Relaxed point defects in IAgCaSrO6 (P21)

Each is one defect in a periodic cell, named by the atoms that it adds and removes. Nearby atoms may have rearranged, and its site needn't be the most stable one. Unless it was free, the lattice is the bulk crystal's, which may come from another functional.

O in place of one Ag atom (Ag7Ca8I8O49Sr8, charge -3), loosely relaxed in r2SCAN:
80
Lattice="-11.3413 0 -0.1718 -5.5743 6.0198 7.9792 5.5743 6.0198 -7.9792" pbc="T T T"
Ag -4.242 6.123 -6.055
Ag 1.483 6.06 -6.072
O -6.259 7.381 -5.691
O -0.465 7.364 -5.708
O -7.715 3.306 -4.356
O -2.038 3.344 -4.383
Sr -7.036 5.69 -4.146
Sr -1.402 5.725 -4.088
Sr 1.106 8.686 -3.937
Sr -4.133 8.912 -3.808
O 1.919 6.33 -3.663
O -3.757 6.429 -3.737
O -5.197 4.472 -2.664
O 0.426 4.452 -2.529
O -2.438 10.114 -2.387
O -5.969 6.975 -2.307
O -0.234 7.01 -2.27
Ag -7.123 3.051 -2.092
Ag -7.292 9.019 -2.095
Ag -1.459 3.028 -2.002
I -4.378 6.021 -1.991
I 1.303 6.004 -1.912
O -9.157 1.666 -1.662
O -8.497 5.002 -1.657
O -3.347 1.756 -1.572
O -2.79 5.063 -1.624
O -9.141 7.564 -1.465
O -3.54 7.553 -1.339
O -2.543 10.694 -1.026
O -10.717 5.62 -0.361
O -5.026 5.561 -0.279
O -10.509 11.763 -0.318
Ca -7.136 0.363 -0.195
Ca -7.218 6.425 -0.157
Ca -1.578 6.571 -0.187
O -4.982 11.718 -0.182
Ca -9.745 3.391 -0.077
Ca -4.006 3.391 -0.067
Ca -9.903 9.47 -0.092
Ca -1.44 0.394 -0.043
O -6.217 2.589 -0.028
Ca -4.149 9.437 0.009
O -6.384 8.658 0.103
O -0.586 2.655 0.201
O -0.725 8.7 0.289
O -7.792 4.505 1.148
O -8.422 1.94 1.244
O -2.153 4.572 1.316
O -7.901 10.637 1.261
O -2.821 1.978 1.394
O -8.591 8.09 1.405
O -2.945 8.108 1.6
O -2.173 10.696 1.587
I -6.877 2.946 1.687
Ag -9.945 6.075 1.689
I -12.646 2.97 1.751
I -7.029 9.044 1.825
I -12.685 9.051 1.836
Ag -4.167 6.055 1.864
O -5.308 3.924 2.073
O -11.102 3.921 2.231
O -11.092 10.01 2.195
O -5.462 10.021 2.206
O -11.873 7.471 2.421
O -6.18 7.457 2.424
O -7.403 3.166 3.436
O -13.387 3.231 3.469
O -9.427 6.188 3.81
Sr -12.563 5.598 3.86
Sr -7.024 5.568 3.925
Sr -9.937 8.571 3.925
Sr -4.322 8.658 3.967
O -3.664 6.275 4.235
O -11.037 4.364 5.527
O -4.977 4.395 5.618
O -11.452 7.018 5.6
O -5.822 6.924 5.692
I -15.543 6.024 5.867
I -9.911 5.972 5.987
O -13.924 5.137 6.237

O in place of one Ag atom (Ag7Ca8I8O49Sr8, charge -2, atomic moments summing to 0.9 μB), loosely relaxed in r2SCAN:
80
Lattice="-11.3413 0 -0.1718 -5.5743 6.0198 7.9792 5.5743 6.0198 -7.9792" pbc="T T T"
Ag 1.483 6.046 -6.061
Ag -4.234 6.104 -6.038
O -0.483 7.34 -5.747
O -6.218 7.425 -5.65
O -7.723 3.319 -4.408
O -2.024 3.337 -4.38
Sr -7.04 5.703 -4.146
Sr -1.38 5.722 -4.084
Sr 1.121 8.669 -3.935
Sr -4.146 8.865 -3.848
O 1.907 6.308 -3.672
O -3.737 6.397 -3.732
O -5.208 4.467 -2.671
O 0.43 4.441 -2.501
O -2.376 10.027 -2.397
O -5.95 6.981 -2.319
O -0.233 7.01 -2.265
Ag -7.154 3.074 -2.109
Ag -7.235 9.036 -2.113
Ag -1.464 3.026 -1.983
I -4.373 6.004 -1.989
I 1.306 6.005 -1.907
O -9.159 1.661 -1.66
O -8.486 5.005 -1.671
O -2.798 5.025 -1.607
O -3.38 1.703 -1.522
O -9.123 7.568 -1.495
O -3.528 7.536 -1.336
O -2.705 10.834 -1.239
O -5.037 5.55 -0.283
O -10.679 5.643 -0.344
O -10.49 11.749 -0.303
Ca -7.177 0.371 -0.16
Ca -7.221 6.406 -0.172
Ca -1.559 6.557 -0.2
O -4.987 11.744 -0.2
Ca -9.756 3.402 -0.093
Ca -9.882 9.444 -0.115
Ca -1.416 0.395 -0.029
O -6.255 2.612 -0.03
Ca -4.029 3.395 -0.014
Ca -4.149 9.431 0.002
O -6.396 8.641 0.097
O -0.598 2.659 0.217
O -0.726 8.711 0.248
O -7.821 4.515 1.193
O -7.923 10.592 1.247
O -8.456 1.949 1.257
O -2.166 4.579 1.345
O -2.809 1.974 1.438
O -8.598 8.051 1.431
O -2.192 10.665 1.48
O -2.918 8.08 1.573
I -6.897 2.936 1.695
I -12.639 2.989 1.772
Ag -9.886 6.045 1.803
Ag -4.176 6.07 1.837
I -12.675 9.048 1.802
I -7.027 9.021 1.829
O -5.328 3.92 2.089
O -11.098 3.968 2.234
O -11.107 10.036 2.17
O -5.461 10.009 2.177
O -6.175 7.442 2.424
O -11.825 7.48 2.397
O -7.406 3.126 3.455
O -13.368 3.249 3.498
Sr -12.634 5.639 3.841
Sr -6.92 5.518 3.945
Sr -9.943 8.629 3.902
O -9.329 6.214 4.023
Sr -4.328 8.673 3.966
O -3.719 6.28 4.233
O -10.956 4.424 5.492
O -4.977 4.391 5.626
O -11.5 7.07 5.561
O -5.841 6.911 5.743
I -15.544 6.024 5.88
I -9.969 6.055 5.976
O -13.913 5.143 6.218

O in place of one Sr atom (Ag8Ca8I8O49Sr7, charge -2), loosely relaxed in r2SCAN:
80
Lattice="-11.3413 0 -0.1718 -5.5743 6.0198 7.9792 5.5743 6.0198 -7.9792" pbc="T T T"
Ag -4.386 6.173 -6.141
Ag 1.431 6.029 -5.977
O -0.655 7.365 -5.739
O -6.257 7.587 -5.423
O -7.864 3.291 -4.477
Sr -7.022 5.638 -4.13
Sr -1.402 5.691 -4.067
Sr -4.23 8.861 -4.079
Sr 1.06 8.747 -4.013
O -3.807 6.376 -3.843
O 1.965 6.413 -3.669
O -5.153 4.411 -2.612
O 0.444 4.493 -2.596
O -5.923 6.962 -2.302
O -0.205 7.06 -2.288
Ag -7.332 9.008 -2.327
Ag -7.256 2.937 -2.24
O 0.686 10.342 -2.249
I -4.31 6.013 -2.057
Ag -1.419 9.317 -2.014
Ag -1.419 3.026 -1.892
I 1.334 6.018 -1.927
O -2.684 5.071 -1.79
O -8.472 4.983 -1.722
O -3.416 1.537 -1.526
O -3.426 7.611 -1.515
O -9.08 7.525 -1.429
O -8.402 11.028 -1.413
O -9.062 1.53 -1.278
O -10.687 5.612 -0.386
O -4.827 5.627 -0.304
Ca -1.554 0.36 -0.184
Ca -7.113 6.376 -0.22
Ca -9.856 9.415 -0.153
O -10.682 11.635 -0.211
O -4.942 11.72 -0.191
Ca -4.229 3.314 -0.084
Ca -9.743 3.42 -0.064
Ca -1.578 6.459 -0.15
Ca -7.159 0.413 -0.05
O -6.543 2.669 0
O -6.676 8.916 -0.045
Ca -4.236 9.388 -0.021
O -0.701 8.655 0.213
O -0.579 2.568 0.271
O -2.259 4.508 1.137
O -7.896 4.602 1.199
O -2.267 10.579 1.328
O -2.835 1.933 1.423
O -2.894 7.981 1.479
O -8.71 8.207 1.541
O -7.932 10.776 1.547
O -8.663 2.141 1.579
O -6.113 7.385 1.721
I -7.009 3.047 1.807
Ag -9.708 6.05 1.803
I -7.088 9.138 1.767
I -1.368 3.013 1.922
O -5.326 3.816 1.946
I -1.384 9.015 1.939
O -5.419 9.961 2.084
O -11.227 4.102 2.188
Ag -3.91 5.696 2.189
O -11.214 10.04 2.222
O -11.803 7.482 2.382
O -5.77 6.713 2.957
O -13.514 3.447 3.409
O -7.37 3.305 3.613
O -7.365 9.158 3.635
Sr -12.488 5.688 3.89
Sr -9.86 8.617 3.87
Sr -4.47 8.512 3.98
O -9.551 6.159 4.193
O -3.449 6.309 4.539
O -10.878 4.361 5.559
O -11.516 6.986 5.743
O -5.71 6.969 5.844
I -9.948 5.964 6.003
I -15.517 5.994 6.054
O -8.455 4.936 6.466

O in place of one Sr atom (Ag8Ca8I8O49Sr7, charge -1, atomic moments summing to 0.9 μB), loosely relaxed in r2SCAN:
80
Lattice="-11.3413 0 -0.1718 -5.5743 6.0198 7.9792 5.5743 6.0198 -7.9792" pbc="T T T"
O -2.114 4.827 -6.473
Ag -4.318 6.086 -6.166
Ag 1.368 5.973 -6.001
O -0.555 7.47 -5.637
O -6.241 7.549 -5.518
O -7.799 3.247 -4.451
O -1.879 3.251 -4.329
Sr -7.03 5.653 -4.148
Sr 1.158 8.727 -4.072
Sr -4.275 8.81 -4.105
Sr -1.408 5.761 -4.03
O -3.818 6.331 -3.843
O 1.927 6.357 -3.705
O -5.17 4.424 -2.537
O 0.375 4.523 -2.544
O -5.912 6.976 -2.319
O -0.177 7.107 -2.257
O 0.699 10.305 -2.29
Ag -7.181 2.979 -2.172
Ag -7.263 9.047 -2.223
Ag -1.426 9.364 -2.123
Ag -1.483 2.983 -1.95
I -4.304 6.032 -2.036
I 1.338 6.027 -1.933
O -8.482 4.956 -1.776
O -2.703 5.07 -1.74
O -3.435 1.527 -1.454
O -9.02 7.521 -1.481
O -3.402 7.625 -1.549
O -2.881 10.96 -1.478
O -9.111 1.573 -1.435
O -10.619 5.66 -0.36
O -4.833 5.706 -0.257
Ca -7.138 6.325 -0.276
O -10.659 11.649 -0.261
Ca -1.549 0.354 -0.153
Ca -1.523 6.457 -0.157
Ca -9.929 9.383 -0.249
O -4.985 11.668 -0.186
Ca -7.172 0.468 -0.112
Ca -4.178 3.353 -0.067
O -6.437 2.672 0.028
Ca -9.79 3.41 -0.047
Ca -4.177 9.364 -0.022
O -6.579 8.693 0.067
O -0.665 2.609 0.219
O -0.763 8.684 0.188
O -7.927 4.564 1.117
O -2.274 4.561 1.219
O -2.336 10.529 1.359
O -2.877 1.979 1.49
O -8.585 2.068 1.508
O -2.874 7.894 1.502
O -8.786 8.379 1.523
I -6.989 3.071 1.798
I -7.099 9.131 1.81
I -1.367 3.02 1.922
Ag -9.615 6.059 1.862
I -1.383 8.995 1.941
O -5.339 3.946 1.977
O -11.187 4.076 2.131
Ag -4.005 5.841 2.067
O -6.727 7.094 2.132
O -5.336 9.641 2.139
O -11.241 10.07 2.198
O -11.751 7.482 2.339
O -5.702 6.788 2.968
O -13.408 3.415 3.457
O -7.465 3.383 3.561
Sr -12.478 5.696 3.857
Sr -9.916 8.652 3.891
O -9.512 6.207 4.227
Sr -4.355 8.608 4.156
O -3.494 6.261 4.426
O -10.856 4.363 5.523
O -11.518 6.981 5.736
O -5.746 6.917 5.773
I -15.532 5.974 5.981
I -9.947 5.962 6.021
O -13.965 5.038 6.501

O in place of one Ca atom (Ag8Ca7I8O49Sr8, charge -2), loosely relaxed in r2SCAN:
80
Lattice="-11.3413 0 -0.1718 -5.5743 6.0198 7.9792 5.5743 6.0198 -7.9792" pbc="T T T"
Ag -4.313 6.083 -6.311
Ag 1.359 5.942 -5.994
O -0.603 7.382 -5.707
O -5.674 4.314 -5.626
O -6.067 7.486 -5.508
O -7.927 3.559 -4.466
O -1.928 3.346 -4.405
Sr -6.977 5.785 -4.061
Sr -4.299 8.715 -4.083
Sr 1.167 8.732 -4.084
Sr -1.453 5.773 -4.021
O -3.936 6.212 -3.793
O 2.035 6.409 -3.774
O 0.532 4.511 -2.622
O -0.031 7.099 -2.441
Ag -7.326 2.933 -2.283
O -5.296 4.41 -2.346
I -9.876 6.042 -2.199
O -5.965 6.982 -2.22
Ag -7.15 9.059 -2.218
I -4.378 6.023 -1.96
O -8.298 5.074 -1.871
Ag -1.369 3.2 -1.843
O -2.809 5.029 -1.701
O -3.543 7.674 -1.601
O -3.44 1.617 -1.518
O -9.008 7.6 -1.541
O -9.115 1.564 -1.43
Ag -1.465 6.993 -0.714
O -10.697 11.656 -0.475
O -10.377 5.585 -0.449
Ca -9.726 9.497 -0.267
O -4.909 11.688 -0.314
Ca -1.565 0.343 -0.211
Ca -7.164 0.362 -0.208
O -4.896 5.74 -0.155
Ca -4.328 3.329 -0.107
Ca -7.214 6.376 -0.109
Ca -4.129 9.447 -0.098
O -6.553 2.625 0.011
Ca -9.824 3.396 0.015
O -6.48 8.689 0.009
O -0.641 2.503 0.224
O -0.528 8.847 0.416
O -7.952 10.617 1.23
O -2.648 4.054 1.271
O -7.981 4.544 1.287
Ag -3.172 6.095 1.257
Ag -10.598 6.725 1.319
O -2.265 10.69 1.261
O -1.185 6.111 1.408
O -8.684 8.1 1.426
O -8.65 2.004 1.522
O -2.713 1.607 1.566
O -2.952 8.239 1.62
I -12.687 2.848 1.773
I -7.052 2.979 1.795
I -7.056 9.029 1.765
I -12.694 9.235 1.847
O -5.476 3.944 2.035
O -5.469 9.998 2.038
O -11.215 3.97 2.093
O -6.236 7.423 2.275
O -11.713 7.877 2.775
O -13.333 3.25 3.507
O -7.489 3.225 3.599
Sr -12.5 5.676 3.732
Sr -4.432 8.649 3.829
Sr -6.987 5.635 3.89
Sr -9.855 8.876 4.008
O -9.402 6.378 4.127
O -3.49 6.425 4.295
O -5.07 4.544 5.333
O -10.792 4.464 5.353
O -11.504 7.01 5.647
O -5.747 7.093 5.572
I -9.909 6.045 5.904
I -4.207 6.063 5.984
O -8.353 5.055 6.226
O -14.025 5.031 6.281

O in place of one Ca atom (Ag8Ca7I8O49Sr8, charge -4), loosely relaxed in r2SCAN:
80
Lattice="-11.3413 0 -0.1718 -5.5743 6.0198 7.9792 5.5743 6.0198 -7.9792" pbc="T T T"
Ag -4.041 5.925 -6.166
Ag 1.359 5.893 -6.121
O -5.88 7.393 -5.963
O -5.492 4.233 -5.67
O -0.491 7.522 -5.569
O -2.084 3.422 -4.472
O -7.815 3.659 -4.38
Sr -7.05 5.957 -4.271
O -7.394 8.72 -4.297
Sr -4.426 8.649 -4.102
Sr 1.353 8.825 -4.095
Sr -1.333 5.787 -4.041
O -3.744 6.258 -3.793
O 1.865 6.431 -3.841
O -5.437 4.557 -2.672
O 0.527 4.502 -2.619
O -5.886 7.119 -2.417
O -0.11 7.071 -2.323
I -9.896 6.061 -2.227
Ag -7.227 3.092 -2.123
Ag -1.42 3.135 -2.106
O -8.239 5.213 -2.046
I -4.434 5.999 -2.036
Ag -7.071 9.186 -1.961
O -3.015 4.81 -1.672
O -9.118 1.62 -1.58
O -9.057 7.675 -1.616
O -3.498 1.604 -1.45
O -3.51 7.552 -1.54
O -10.198 5.529 -0.469
Ag -1.453 6.658 -0.519
O -10.594 11.738 -0.407
Ca -7.186 0.411 -0.313
O -5.118 5.628 -0.315
O -4.996 11.609 -0.346
Ca -1.494 0.401 -0.189
Ca -7.338 6.398 -0.207
Ca -3.988 9.399 -0.206
Ca -9.825 9.463 -0.203
O -6.275 2.597 0.048
Ca -9.936 3.314 0.037
O -0.919 2.787 0.126
Ca -4.064 3.416 0.094
O -6.228 8.58 0.109
O -0.648 8.911 0.391
O -7.851 10.554 1.038
O -7.978 4.45 1.059
O -8.483 1.888 1.31
Ag -10.692 6.608 1.323
O -8.54 8.03 1.332
Ag -3.804 6.273 1.441
O -2.026 10.928 1.441
O -2.689 1.531 1.544
O -1.65 6.175 1.517
I -7.01 2.997 1.747
O -3.001 8.575 1.676
I -12.686 2.781 1.806
I -6.992 9.021 1.777
I -12.658 9.295 1.896
O -2.755 3.977 1.969
O -11.232 3.952 2.092
O -5.548 4.088 2.144
O -5.513 10.079 2.214
O -6.155 7.484 2.472
O -11.789 7.884 2.805
O -7.695 3.291 3.455
Sr -12.658 5.649 3.557
Sr -6.951 5.601 3.929
Sr -4.274 8.702 3.875
Sr -9.936 8.819 4.043
O -3.671 6.32 4.235
O -9.312 6.376 4.185
O -10.735 4.439 5.315
O -5.121 4.487 5.458
O -11.513 6.969 5.59
O -5.817 7.051 5.659
I -9.918 6.031 5.915
I -4.24 6.048 5.995
O -14.029 5.039 6.219
O -8.359 5.06 6.315

O in place of one Ca atom (Ag8Ca7I8O49Sr8, charge -1, atomic moments summing to 0.9 μB), loosely relaxed in r2SCAN:
80
Lattice="-11.3413 0 -0.1718 -5.5743 6.0198 7.9792 5.5743 6.0198 -7.9792" pbc="T T T"
Ag -4.321 6.102 -6.292
Ag 1.398 5.919 -5.966
O -0.586 7.402 -5.784
O -5.687 4.232 -5.749
O -6.029 7.53 -5.465
O -7.936 3.555 -4.494
O -1.922 3.343 -4.37
Sr -6.946 5.772 -4.092
Sr -1.418 5.79 -4.089
Sr -4.258 8.791 -4.072
Sr 1.128 8.756 -4.095
O -3.883 6.273 -3.779
O 2.062 6.449 -3.768
O 0.54 4.534 -2.655
O -0.031 7.114 -2.435
Ag -7.317 2.947 -2.32
O -5.005 4.376 -2.311
I -9.862 6.045 -2.206
O -5.949 6.909 -2.208
Ag -7.177 8.989 -2.242
O -8.281 5.072 -1.885
I -4.293 6.089 -1.946
Ag -1.402 3.279 -1.801
O -3.414 1.619 -1.556
O -2.565 5.325 -1.645
O -3.559 7.786 -1.606
O -9.009 7.584 -1.5
O -9.108 1.554 -1.433
Ag -1.438 6.995 -0.665
O -10.389 5.555 -0.474
O -10.693 11.647 -0.455
O -4.89 11.746 -0.286
Ca -1.563 0.344 -0.244
Ca -7.17 0.37 -0.195
O -4.814 5.764 -0.161
Ca -9.748 9.491 -0.236
Ca -4.38 3.296 -0.135
Ca -7.166 6.359 -0.099
Ca -4.198 9.472 -0.088
O -6.621 2.675 -0.03
Ca -9.81 3.376 -0.002
O -6.545 8.701 0.018
O -0.635 2.508 0.237
O -0.601 8.71 0.345
O -1.201 6.074 1.246
O -2.294 10.605 1.19
O -2.686 4.014 1.252
O -8.007 4.571 1.316
Ag -10.579 6.633 1.334
O -7.981 10.63 1.277
Ag -3.204 6.028 1.422
O -8.662 2.029 1.547
O -8.732 8.114 1.491
O -2.675 1.563 1.578
O -3 8.169 1.624
I -12.689 2.843 1.782
I -7.06 3.003 1.778
I -7.084 9.032 1.788
O -5.478 3.969 1.984
I -1.403 9.171 1.992
O -5.49 10.006 2.041
O -11.266 4.029 2.103
O -6.253 7.424 2.273
O -11.779 7.807 2.739
O -13.364 3.259 3.499
O -7.43 3.222 3.599
Sr -12.523 5.655 3.816
Sr -7.003 5.649 3.908
Sr -4.469 8.642 3.851
Sr -9.86 8.803 3.939
O -9.451 6.321 4.11
O -3.514 6.414 4.29
O -10.84 4.467 5.421
O -5.09 4.543 5.352
O -5.755 7.094 5.603
O -11.502 7.037 5.658
I -9.916 6.049 5.914
I -4.215 6.056 5.995
O -8.368 5.047 6.211
O -14.027 5.023 6.275

O in place of one Ca atom (Ag8Ca7I8O49Sr8, charge -3, atomic moments summing to 0.9 μB), loosely relaxed in r2SCAN:
80
Lattice="-11.3413 0 -0.1718 -5.5743 6.0198 7.9792 5.5743 6.0198 -7.9792" pbc="T T T"
Ag -4.053 5.926 -6.151
Ag 1.289 5.981 -6.159
O -5.933 7.356 -5.971
O -5.554 4.223 -5.696
O -0.527 7.499 -5.538
O -2.138 3.441 -4.474
O -7.813 3.631 -4.399
Sr -7.071 5.95 -4.251
O -7.413 8.764 -4.312
Sr -4.407 8.638 -4.087
Sr 1.351 8.8 -4.085
Sr -1.322 5.77 -3.981
O 1.827 6.376 -3.85
O -3.75 6.25 -3.782
O -5.415 4.531 -2.644
O 0.546 4.477 -2.47
O -5.892 7.088 -2.404
O -0.091 7.077 -2.277
I -9.874 6.077 -2.206
Ag -7.235 3.104 -2.075
Ag -1.483 3.082 -2.132
O -8.219 5.22 -2.049
I -4.425 5.988 -2.022
Ag -7.048 9.163 -1.949
O -9.015 7.707 -1.678
O -9.109 1.623 -1.6
O -2.974 4.849 -1.641
O -3.53 7.576 -1.531
O -3.49 1.603 -1.447
Ag -1.56 6.796 -0.543
O -10.087 5.629 -0.404
O -5.013 11.616 -0.358
O -10.576 11.734 -0.434
Ca -7.206 0.414 -0.307
O -5.086 5.629 -0.288
Ca -1.483 0.404 -0.175
Ca -7.32 6.393 -0.185
Ca -4.008 9.432 -0.161
Ca -9.816 9.473 -0.245
Ca -9.925 3.363 0.001
O -6.267 2.569 0.065
O -0.903 2.805 0.122
Ca -4.073 3.396 0.09
O -6.233 8.595 0.137
O -0.657 8.879 0.374
O -7.884 10.55 1.028
O -7.951 4.456 1.065
O -8.497 1.904 1.301
Ag -10.685 6.701 1.303
O -8.553 8.033 1.326
O -1.423 5.918 1.406
O -2.151 10.86 1.384
O -2.732 1.61 1.539
Ag -3.722 6.249 1.451
O -2.996 8.435 1.68
I -12.664 2.8 1.795
I -7.01 2.987 1.756
I -7.018 9.036 1.794
O -2.711 4.065 1.933
I -12.7 9.288 1.866
O -11.183 3.913 2.109
O -5.524 4.053 2.148
O -5.544 10.104 2.247
O -6.184 7.515 2.501
O -11.854 7.819 2.728
O -7.691 3.294 3.465
Sr -12.601 5.602 3.653
Sr -6.949 5.601 3.912
Sr -4.3 8.72 3.911
Sr -9.988 8.8 4.009
O -3.632 6.344 4.208
O -9.314 6.384 4.175
O -10.759 4.461 5.293
O -5.101 4.499 5.428
O -11.503 6.994 5.567
O -5.796 7.058 5.638
I -9.916 6.038 5.91
I -4.22 6.057 5.966
O -13.999 5.055 6.165
O -8.365 5.061 6.318

O in place of one I atom (Ag8Ca8I7O49Sr8, charge +1, atomic moments summing to 1.8 μB), loosely relaxed in r2SCAN:
80
Lattice="-11.3413 0 -0.1718 -5.5743 6.0198 7.9792 5.5743 6.0198 -7.9792" pbc="T T T"
Ag -4.435 6.057 -6.298
Ag 1.439 5.962 -5.849
O -6.434 7.357 -5.762
O -0.588 7.433 -5.564
O -7.719 3.362 -4.519
O -1.806 3.233 -4.291
O -4.169 5.964 -4.328
Sr 1.192 8.698 -4.083
Sr -6.794 5.646 -3.92
Sr -1.692 5.763 -3.933
Sr -4.451 8.444 -3.889
O 2.094 6.4 -3.661
O 0.455 4.509 -2.729
O -0.159 7.059 -2.355
O -6.219 7.445 -2.359
O -5.66 4.033 -2.254
Ag -7.355 9.104 -2.156
Ag -7.269 2.844 -2.069
I 1.346 5.987 -1.975
Ag -1.276 3.049 -1.948
Ag -1.44 9.198 -1.918
O -2.516 4.639 -1.671
O -8.477 4.926 -1.711
O -3.44 1.649 -1.555
O -3.043 7.734 -1.612
O -3.958 6.23 -1.502
O -8.506 10.945 -1.538
O -8.98 1.543 -1.423
O -9.109 7.485 -1.374
O -10.738 5.523 -0.468
Ca -7.044 6.401 -0.398
O -10.699 11.773 -0.363
Ca -4.268 3.5 -0.322
O -4.578 6.068 -0.315
Ca -1.601 6.354 -0.23
O -4.701 11.716 -0.178
Ca -4.224 9.335 -0.068
Ca -7.04 0.286 -0.029
Ca -1.677 0.42 0.035
Ca -9.816 3.386 0.03
O -6.6 8.744 0.01
Ca -9.809 9.377 -0.029
O -6.467 2.609 0.123
O -0.748 2.657 0.167
O -0.668 8.591 0.163
O -2.316 10.49 1.202
O -8.027 4.506 1.28
O -2.118 4.698 1.444
O -7.933 10.634 1.432
O -8.624 1.908 1.507
O -3.018 2.174 1.482
O -2.859 7.933 1.516
Ag -9.881 6.155 1.604
O -8.648 8.111 1.621
I -7.016 9.014 1.84
I -7.076 2.979 1.876
I -1.398 3.019 1.928
I -1.354 9.016 1.878
O -5.402 9.958 2.003
O -11.153 10.101 2.018
Ag -4.052 5.887 2.109
O -11.098 3.854 2.169
O -5.554 4.063 2.156
O -6.115 7.392 2.216
O -11.698 7.58 2.392
O -13.313 3.329 3.552
O -7.626 3.262 3.665
Sr -12.366 5.677 3.751
Sr -4.308 8.683 3.826
Sr -7.078 5.753 3.863
Sr -9.894 8.912 3.937
O -9.544 6.355 4.155
O -3.424 6.326 4.366
O -5.144 4.558 5.443
O -10.673 4.376 5.574
O -5.642 7.163 5.573
O -11.562 6.878 5.81
I -15.518 6.052 5.888
I -9.87 6.035 5.986
O -8.189 5.193 6.199

O in place of one I atom (Ag8Ca8I7O49Sr8, charge -1, atomic moments summing to 3.6 μB), loosely relaxed in r2SCAN:
80
Lattice="-11.3413 0 -0.1718 -5.5743 6.0198 7.9792 5.5743 6.0198 -7.9792" pbc="T T T"
Ag -4.436 6.117 -6.31
Ag 1.544 5.91 -5.822
O -6.548 7.283 -5.827
O -0.592 7.414 -5.639
O -7.831 3.447 -4.549
O -1.811 3.29 -4.307
O -4.102 5.986 -4.283
Sr 1.209 8.658 -4.161
Sr -1.661 5.797 -4
Sr -6.746 5.653 -3.919
Sr -4.35 8.407 -3.709
O 2.119 6.403 -3.618
O 0.409 4.548 -2.729
O -0.161 7.096 -2.384
O -5.692 4.017 -2.314
O -6.194 7.384 -2.321
Ag -7.336 2.809 -2.179
Ag -7.363 9.048 -2.145
Ag -1.347 3.069 -1.972
I 1.319 6.007 -1.95
Ag -1.276 9.341 -1.864
O -8.554 4.908 -1.65
O -3.465 1.708 -1.642
O -2.884 4.914 -1.582
O -2.915 8.12 -1.596
O -8.473 10.931 -1.55
O -9.045 1.509 -1.439
O -3.98 5.926 -1.435
O -9.123 7.482 -1.328
O -10.841 5.555 -0.473
Ca -6.963 6.307 -0.4
O -10.715 11.677 -0.42
Ca -4.383 3.408 -0.306
Ca -1.742 6.524 -0.283
O -4.646 5.721 -0.181
O -4.658 11.79 -0.179
Ca -7.048 0.308 -0.052
Ca -4.177 9.371 -0.09
Ca -1.617 0.449 0.021
Ca -9.823 3.421 0.023
O -6.554 8.68 0.039
Ca -9.757 9.406 0.006
O -6.534 2.626 0.073
O -0.718 2.677 0.172
O -0.566 8.561 0.259
O -2.275 10.487 1.128
O -8.027 4.536 1.282
O -8.623 1.915 1.45
O -3.033 2.269 1.438
O -7.892 10.625 1.38
O -1.965 4.752 1.508
Ag -9.986 6.23 1.546
O -2.831 7.941 1.513
O -8.637 8.119 1.644
I -7.099 2.974 1.837
I -6.995 9.015 1.839
I -1.367 3.015 1.925
I -1.347 9.036 1.912
O -5.376 9.948 2.022
O -5.565 4.03 2.121
Ag -4.013 5.857 2.107
O -11.184 10.133 2.09
O -11.034 3.741 2.23
O -6.115 7.406 2.292
O -11.732 7.628 2.54
O -13.309 3.287 3.547
O -7.611 3.232 3.623
Sr -12.334 5.614 3.755
Sr -7.104 5.714 3.819
Sr -4.36 8.655 3.883
Sr -9.884 8.928 3.95
O -9.562 6.338 4.125
O -3.384 6.294 4.349
O -5.062 4.459 5.371
O -5.644 7.037 5.525
O -10.661 4.392 5.613
O -11.563 6.868 5.801
I -15.511 5.996 5.858
I -9.864 6.061 5.97
O -8.161 5.274 6.171

O in place of one I atom (Ag8Ca8I7O49Sr8, charge -3, atomic moments summing to 1.8 μB), loosely relaxed in r2SCAN:
80
Lattice="-11.3413 0 -0.1718 -5.5743 6.0198 7.9792 5.5743 6.0198 -7.9792" pbc="T T T"
Ag -4.435 6.134 -6.356
Ag 1.574 5.906 -5.81
O -6.604 7.314 -5.84
O -0.585 7.422 -5.61
O -7.845 3.458 -4.598
O -1.802 3.31 -4.279
O -4.099 5.905 -4.277
Sr 1.21 8.625 -4.129
Sr -4.318 2.972 -4.033
Sr -1.715 5.803 -4.004
Sr -6.679 5.647 -3.92
Sr -4.404 8.307 -3.683
O 2.111 6.383 -3.585
O 0.391 4.536 -2.719
O -0.191 7.076 -2.383
O -6.21 7.366 -2.371
O -5.68 4.009 -2.332
Ag -7.369 2.804 -2.18
Ag -7.389 9.129 -2.148
Ag -1.361 3.058 -1.976
I 1.287 5.992 -1.924
Ag -1.264 9.346 -1.877
O -3.49 1.725 -1.666
O -8.597 4.893 -1.609
O -2.87 4.909 -1.594
O -2.917 8.122 -1.605
O -8.495 10.967 -1.495
O -9.084 1.522 -1.396
O -3.96 5.935 -1.425
O -9.196 7.46 -1.283
O -10.891 5.522 -0.46
Ca -6.913 6.354 -0.546
Ca -4.411 3.441 -0.37
O -10.771 11.648 -0.442
Ca -1.76 6.524 -0.305
O -4.617 5.74 -0.155
O -4.646 11.79 -0.182
Ca -4.178 9.36 -0.111
Ca -7.039 0.328 -0.032
Ca -1.635 0.446 0.039
Ca -9.728 9.403 0.039
O -6.524 2.645 0.114
O -0.696 2.654 0.134
Ca -9.813 3.433 0.066
O -6.464 8.624 0.124
O -0.549 8.525 0.247
O -2.276 10.457 1.067
O -3.056 2.248 1.327
O -8.004 4.571 1.332
O -2 4.754 1.374
O -7.805 10.605 1.382
O -8.61 1.958 1.493
Ag -9.974 6.26 1.518
O -2.829 7.917 1.481
O -8.59 8.121 1.675
I -7.088 2.994 1.872
I -1.414 3.032 1.858
I -6.932 8.996 1.883
I -1.35 9.018 1.887
O -11.194 10.101 2.046
Ag -3.999 5.85 2.148
O -5.316 9.946 2.079
O -11.082 3.76 2.198
O -5.549 4.039 2.178
O -6.057 7.414 2.424
O -11.753 7.602 2.536
O -13.403 3.352 3.415
O -7.606 3.234 3.662
Sr -12.304 5.58 3.752
Sr -7.116 5.713 3.822
Sr -4.33 8.663 3.934
O -9.567 6.359 4.114
O -3.344 6.316 4.389
O -5.045 4.472 5.34
O -5.644 7.038 5.515
O -10.609 4.388 5.6
O -11.574 6.829 5.812
I -15.522 6.003 5.874
I -9.859 6.066 5.959
O -8.14 5.316 6.164
